Relaxed surfaces of CeCo2GeSi (I4mm)

Miller indices refer to the conventional cell with roughly a = 4.0 Å, c = 10.0 Å. A slab's termination, or an adsorbate's site, needn't be the most stable one. Unless it was free, the lattice is the bulk crystal's, which may come from another functional.

A (001) slab (2 Ce, 4 Co, 2 Ge and 2 Si atoms, net moment 1.7 μB), relaxed in RPBE with the first 6 atoms held:
10
Lattice="4.0673 0 0 0 4.0673 0 0 0 24.1321" pbc="T T F"
Ce 0 0 6.861
Si 2.034 2.034 7.782
Co 2.034 0 8.922
Co 0 2.034 8.922
Ge 0 0 10.166
Ce 2.034 2.034 11.466
Si 0 0 12.805
Co 2.034 0 13.85
Co 0 2.034 13.85
Ge 2.034 2.034 15.019

A (001) slab (2 Ce, 4 Co, 2 Ge and 2 Si atoms, net moment 1 μB), relaxed in RPBE with the first 6 atoms held:
10
Lattice="4.0673 0 0 0 4.0673 0 0 0 24.1321" pbc="T T F"
Ge 2.034 2.034 6.627
Co 2.034 0 7.796
Co 0 2.034 7.796
Si 0 0 8.85
Ce 2.034 2.034 10.166
Ge 0 0 11.466
Co 2.034 0 12.751
Co 0 2.034 12.751
Si 2.034 2.034 13.885
Ce 0 0 14.795

A (001) slab with N added as an adsorbate (4 Ce, 8 Co, 4 Ge, 1 N and 4 Si atoms, net moment 1.7 μB), relaxed in RPBE with the first 12 atoms held:
21
Lattice="4.0673 4.0673 0 -4.0673 4.0673 0 0 0 24.1321" pbc="T T F"
Ge -2.034 2.034 6.627
Ge 2.034 2.034 6.627
Co 0 2.034 7.796
Co -2.034 4.067 7.796
Co 2.034 4.067 7.796
Co 0 6.101 7.796
Si 0 0 8.85
Si 0 4.067 8.85
Ce -2.034 2.034 10.166
Ce 2.034 2.034 10.166
Ge 0 0 11.466
Ge 0 4.067 11.466
Co -0.017 2.028 12.74
Co -2.034 4.012 12.659
Co 0.017 6.096 12.74
Co 2.034 4.078 12.763
Si 2.034 2.06 13.803
Si 2.034 6.094 13.921
Ce -3.907 4.201 14.942
Ce -0.16 4.201 14.942
N -2.034 5.449 15.481

A (001) slab with N added as an adsorbate (4 Ce, 8 Co, 4 Ge, 1 N and 4 Si atoms, net moment 1.7 μB), relaxed in RPBE with the first 12 atoms held:
21
Lattice="4.0673 4.0673 0 -4.0673 4.0673 0 0 0 24.1321" pbc="T T F"
Ge -2.034 2.034 6.627
Ge 2.034 2.034 6.627
Co 0 2.034 7.796
Co -2.034 4.067 7.796
Co 2.034 4.067 7.796
Co 0 6.101 7.796
Si 0 0 8.85
Si 0 4.067 8.85
Ce -2.034 2.034 10.166
Ce 2.034 2.034 10.166
Ge 0 0 11.466
Ge 0 4.067 11.466
Co -0.012 2.03 12.75
Co -2.033 4.032 12.698
Co 2.037 4.079 12.75
Co 0.035 6.1 12.698
Si 2.011 2.056 13.811
Si -2.025 2.025 13.917
Ce -4.04 4.04 14.916
Ce -0.173 4.241 14.977
N -1.697 5.764 15.518
